Relaxed crystal structures

Ca2SiSe4 (Pnma), relaxed in r2SCAN+rVV10:
{"group": "Pnma", "cell": {"a": 14.046, "b": 8.523, "c": 6.523}, "sites": [["Ca", "4a", 0, 0, 0], ["Ca", "4c", 0.2276, 0.25, 0.4772], ["Si", "4c", 0.4075, 0.25, 0.9008], ["Se", "4c", 0.0586, 0.25, 0.7296], ["Se", "4c", 0.4085, 0.25, 0.2466], ["Se", "8d", 0.17, 0.5399, 0.2607]]}

NaCaTaS4 (Pnma), relaxed in r2SCAN+rVV10:
{"group": "Pnma", "cell": {"a": 13.817, "b": 8.108, "c": 6.476}, "sites": [["Na", "4a", 0, 0, 0], ["Ca", "4c", 0.2291, 0.25, 0.4873], ["Ta", "4c", 0.4067, 0.25, 0.9046], ["S", "4c", 0.0598, 0.25, 0.7212], ["S", "4c", 0.4038, 0.25, 0.2532], ["S", "8d", 0.1705, 0.5291, 0.259]]}

NaCaNbS4 (Pnma), relaxed in r2SCAN+rVV10:
{"group": "Pnma", "cell": {"a": 13.821, "b": 8.096, "c": 6.483}, "sites": [["Na", "4a", 0, 0, 0], ["Ca", "4c", 0.2291, 0.25, 0.4871], ["Nb", "4c", 0.4068, 0.25, 0.9044], ["S", "4c", 0.06, 0.25, 0.7217], ["S", "4c", 0.404, 0.25, 0.2531], ["S", "8d", 0.1704, 0.5285, 0.2575]]}

NaCaNbS4 (Pnma), relaxed in r2SCAN:
{"group": "Pnma", "cell": {"a": 13.968, "b": 8.155, "c": 6.505}, "sites": [["Na", "4a", 0, 0, 0], ["Ca", "4c", 0.2287, 0.25, 0.4902], ["Nb", "4c", 0.406, 0.25, 0.9066], ["S", "4c", 0.058, 0.25, 0.7179], ["S", "4c", 0.4022, 0.25, 0.2543], ["S", "8d", 0.1706, 0.5299, 0.2607]]}

NaCaTaSe2S2 (Pnma), relaxed in r2SCAN+rVV10:
{"group": "Pnma", "cell": {"a": 13.956, "b": 8.513, "c": 6.527}, "sites": [["Na", "4a", 0, 0, 0], ["Ca", "4c", 0.2309, 0.25, 0.4894], ["Ta", "4c", 0.4115, 0.25, 0.9123], ["S", "4c", 0.0613, 0.25, 0.7191], ["S", "4c", 0.4077, 0.25, 0.2574], ["Se", "8d", 0.1707, 0.5275, 0.2641]]}

NaCaTaSeS3 (Pnma), relaxed in r2SCAN+rVV10:
{"group": "Pnma", "cell": {"a": 13.833, "b": 8.105, "c": 6.659}, "sites": [["Na", "4a", 0, 0, 0], ["Ca", "4c", 0.2226, 0.25, 0.4893], ["Ta", "4c", 0.4051, 0.25, 0.8897], ["S", "4c", 0.0584, 0.25, 0.7301], ["Se", "4c", 0.4031, 0.25, 0.2469], ["S", "8d", 0.1721, 0.5285, 0.2509]]}

NaCaTaS4 (Pnma), relaxed in r2SCAN+rVV10:
{"group": "Pnma", "cell": {"a": 13.534, "b": 8.39, "c": 6.456}, "sites": [["Ca", "4a", 0, 0, 0], ["Na", "4c", 0.2306, 0.25, 0.4838], ["Ta", "4c", 0.4099, 0.25, 0.9041], ["S", "4c", 0.0641, 0.25, 0.742], ["S", "4c", 0.4144, 0.25, 0.2591], ["S", "8d", 0.165, 0.5324, 0.27]]}

Ca2TiS4 (Pnma), relaxed in r2SCAN+rVV10:
{"group": "Pnma", "cell": {"a": 13.602, "b": 8.142, "c": 6.429}, "sites": [["Ca", "4a", 0, 0, 0], ["Ca", "4c", 0.2295, 0.25, 0.4874], ["Ti", "4c", 0.407, 0.25, 0.9097], ["S", "4c", 0.0598, 0.25, 0.7314], ["S", "4c", 0.4091, 0.25, 0.2613], ["S", "8d", 0.1676, 0.5309, 0.2611]]}

TiS2 (P-3m1), relaxed in r2SCAN+rVV10:
{"group": "P-3m1", "cell": {"a": 3.411, "c": 5.74}, "sites": [["Ti", "1a", 0, 0, 0], ["S", "2d", "1/3", "2/3", 0.2448]]}

KCaTaS4 (Pnma), relaxed in r2SCAN+rVV10:
{"group": "Pnma", "cell": {"a": 14.939, "b": 8.712, "c": 6.452}, "sites": [["Ca", "4a", 0, 0, 0], ["K", "4c", 0.2343, 0.25, 0.4701], ["Ta", "4c", 0.4247, 0.25, 0.9014], ["S", "4c", 0.0623, 0.25, 0.7547], ["S", "4c", 0.4297, 0.25, 0.2564], ["S", "8d", 0.1457, 0.5408, 0.2741]]}

LiCaTaS4 (Pnma), relaxed in r2SCAN:
{"group": "Pnma", "cell": {"a": 13.527, "b": 8.022, "c": 6.306}, "sites": [["Li", "4a", 0, 0, 0], ["Ca", "4c", 0.2297, 0.25, 0.4673], ["Ta", "4c", 0.4165, 0.25, 0.8815], ["S", "4c", 0.0706, 0.25, 0.7582], ["S", "4c", 0.4154, 0.25, 0.2391], ["S", "8d", 0.1615, 0.5254, 0.2329]]}

CaSnSiS4 (Pnma), relaxed in r2SCAN:
{"group": "Pnma", "cell": {"a": 13.096, "b": 9.057, "c": 6.055}, "sites": [["Ca", "4a", 0, 0, 0], ["Sn", "4c", 0.2348, 0.25, 0.4742], ["Si", "4c", 0.4115, 0.25, 0.8914], ["S", "4c", 0.0598, 0.25, 0.7577], ["S", "4c", 0.4301, 0.25, 0.2377], ["S", "8d", 0.1724, 0.5659, 0.2637]]}

CaSnSiS4 (Pnma), relaxed in r2SCAN+rVV10:
{"group": "Pnma", "cell": {"a": 12.865, "b": 9.026, "c": 6.023}, "sites": [["Ca", "4a", 0, 0, 0], ["Sn", "4c", 0.2307, 0.25, 0.4662], ["Si", "4c", 0.4095, 0.25, 0.8899], ["S", "4c", 0.0606, 0.25, 0.7602], ["S", "4c", 0.4309, 0.25, 0.237], ["S", "8d", 0.1757, 0.5655, 0.2617]]}

CaSnSiS4 (P21), relaxed in r2SCAN+rVV10:
{"group": "P2_1", "cell": {"a": 6.423, "b": 6.614, "c": 7.934, "beta": 108.45}, "sites": [["Ca", "2a", 0.7639, 0.28, 0.5612], ["Sn", "2a", 0.7273, 0.2734, 0.0369], ["Si", "2a", 0.2757, 0.2333, 0.2089], ["S", "2a", 0.0919, 0.1965, 0.9327], ["S", "2a", 0.0627, 0.199, 0.3652], ["S", "2a", 0.5078, -0.0027, 0.2781], ["S", "2a", 0.4622, 0.5007, 0.2664]]}

CaSnSiS4 (Pnma), relaxed in r2SCAN+rVV10:
{"group": "Pnma", "cell": {"a": 13.645, "b": 8.174, "c": 6.285}, "sites": [["Ca", "4c", 0.2247, 0.25, 0.4863], ["Sn", "4a", 0, 0, 0], ["Si", "4c", 0.401, 0.25, 0.911], ["S", "4c", 0.0485, 0.25, 0.7032], ["S", "4c", 0.3993, 0.25, 0.2468], ["S", "8d", 0.1711, 0.5442, 0.2716]]}
